Relaxed surfaces of HgMg3Te4 (I-42m)

Miller indices refer to the conventional cell with roughly a = 6.5 Å, c = 13.0 Å. A slab's termination, or an adsorbate's site, needn't be the most stable one. Unless it was free, the lattice is the bulk crystal's, which may come from another functional.

A (110) slab (3 Hg, 9 Mg and 12 Te atoms), relaxed in r2SCAN with the first 8 atoms held:
24
Lattice="7.9493 0 0 -2.651 7.4942 0 0 0 25.8286" pbc="T T F"
Mg 0 0 11.749
Te -0.041 2.795 11.749
Hg 2.649 3.747 11.749
Te 2.649 6.601 11.749
Mg 3.975 0 14.043
Mg -1.326 3.747 14.043
Te -1.306 6.543 14.007
Te 3.994 2.796 14.08
Te -0.094 2.933 6.993
Te 2.502 6.605 6.993
Mg 2.314 3.984 7.737
Hg 7.533 0.294 7.755
Mg -1.273 3.729 9.378
Mg 1.358 7.451 9.378
Te 4.047 2.759 9.456
Te -1.282 6.526 9.526
Te 0.022 2.815 16.307
Te 2.652 6.535 16.307
Mg 2.671 3.731 16.41
Hg -2.537 7.414 16.465
Mg 3.612 0.266 18.091
Mg 6.253 4 18.091
Te 3.862 2.889 18.77
Te -1.394 6.605 18.892

A (102) slab (5 Hg, 15 Mg and 20 Te atoms), relaxed in r2SCAN:
40
Lattice="6.4898 0 0 0 18.3575 0 0 0 23.5697" pbc="T T F"
Te 1.63 9.183 6.929
Te 1.552 4.637 7.017
Te 1.561 18.315 7.021
Te 1.584 13.765 7.075
Mg 2.907 6.899 7.732
Mg 2.897 11.474 7.724
Hg 2.819 2.3 7.782
Mg 2.891 16.049 7.774
Mg 0.132 0.005 9.4
Mg 0.107 4.61 9.392
Hg 0.286 9.191 9.386
Mg 0.122 13.745 9.428
Te 5.022 2.299 9.529
Te 4.992 6.899 9.505
Te 4.979 11.468 9.51
Te 5.027 16.06 9.486
Te 1.748 4.6 11.712
Te 1.676 0.055 11.773
Mg 3.376 2.302 11.775
Mg 3.388 6.886 11.785
Mg 3.376 11.47 11.795
Te 1.676 13.718 11.796
Hg 3.321 16.065 11.785
Te 1.748 9.172 11.858
Te 5.022 11.473 14.041
Mg 0.122 0.027 14.142
Te 4.979 2.304 14.06
Te 4.992 6.873 14.064
Te 5.027 16.07 14.083
Hg 0.286 4.581 14.183
Mg 0.107 9.163 14.178
Mg 0.132 13.767 14.17
Mg 2.897 2.298 15.846
Mg 2.907 6.874 15.838
Hg 2.819 11.472 15.788
Mg 2.891 16.081 15.796
Te 1.584 0.007 16.495
Te 1.561 13.815 16.549
Te 1.63 4.59 16.641
Te 1.552 9.135 16.553

A (101) slab (6 Hg, 18 Mg and 24 Te atoms), relaxed in r2SCAN with the first 26 atoms held:
48
Lattice="7.9493 0 0 -2.651 11.8489 0 0 0 31.7345" pbc="T T F"
Te 6.604 5.905 11.492
Te 1.304 11.83 11.492
Mg 3.975 5.332 12.251
Mg -1.326 11.256 12.251
Te 0.041 1.787 12.965
Te 2.691 7.711 12.965
Hg 5.3 1.185 13.702
Hg 0 7.109 13.702
Te 3.955 3.591 14.44
Te -1.345 9.516 14.44
Mg 1.326 2.962 15.154
Mg 3.975 8.886 15.154
Te 0 5.304 15.913
Te 2.649 11.228 15.913
Mg 5.3 4.739 16.605
Mg 0 10.664 16.605
Te 1.306 1.165 17.296
Te 3.955 7.09 17.296
Mg 6.626 0.592 18.056
Mg 1.326 6.516 18.056
Te 5.342 2.971 18.77
Te 0.041 8.896 18.77
Hg 2.651 2.369 19.507
Hg 5.3 8.294 19.507
Te 1.306 4.776 20.245
Te 3.955 10.7 20.245
Te 3.009 0.075 7.088
Hg 0.725 1.074 7.933
Te 6.641 2.759 8.43
Te 1.287 8.6 8.436
Mg 4.256 1.446 9.08
Hg 2.079 6.154 9.115
Mg -1.015 8.166 9.901
Te 5.252 10.255 10.033
Te 2.747 3.796 10.217
Mg -0.051 3.476 10.771
Mg 2.702 9.516 10.776
Mg 1.3 10.052 20.914
Mg 6.646 4.019 21.058
Te 3.237 0.736 21.836
Te 5.258 6.465 21.757
Mg 2.509 6.535 21.974
Mg 5.957 0.085 22.797
Mg -1.517 8.566 23.156
Te 1.237 8.55 23.251
Mg 1.006 0.723 23.386
Te 6.982 2.593 23.364
Te 5.039 10.45 24.51

A (001) slab (4 Hg, 12 Mg and 16 Te atoms), relaxed in r2SCAN with the first 12 atoms held:
32
Lattice="9.1779 0 0 0 9.1779 0 0 0 27.3019" pbc="T T F"
Te 0 2.258 12.004
Te 4.589 2.331 12.004
Te 4.589 6.847 12.004
Te 0 6.92 12.004
Mg 0 0 13.651
Hg 4.589 0 13.651
Hg 0 4.589 13.651
Mg 4.589 4.589 13.651
Te 2.258 0 15.298
Te 6.92 0 15.298
Te 2.331 4.589 15.298
Te 6.847 4.589 15.298
Hg 0 0 5.58
Te 1.402 4.589 8.686
Te 7.776 4.589 8.686
Te 2.239 0 8.785
Te 6.939 0 8.785
Mg 4.589 0 10.043
Mg 2.11 2.313 10.275
Mg 7.068 2.313 10.275
Mg 2.11 6.865 10.275
Mg 7.068 6.865 10.275
Mg 2.314 2.17 16.989
Mg 6.864 2.17 16.989
Mg 2.314 7.008 16.989
Mg 6.864 7.008 16.989
Mg 0 4.589 17.28
Te 0 2.219 18.482
Te 0 6.959 18.482
Te 4.589 1.974 18.632
Te 4.589 7.204 18.632
Hg 4.589 4.589 18.755
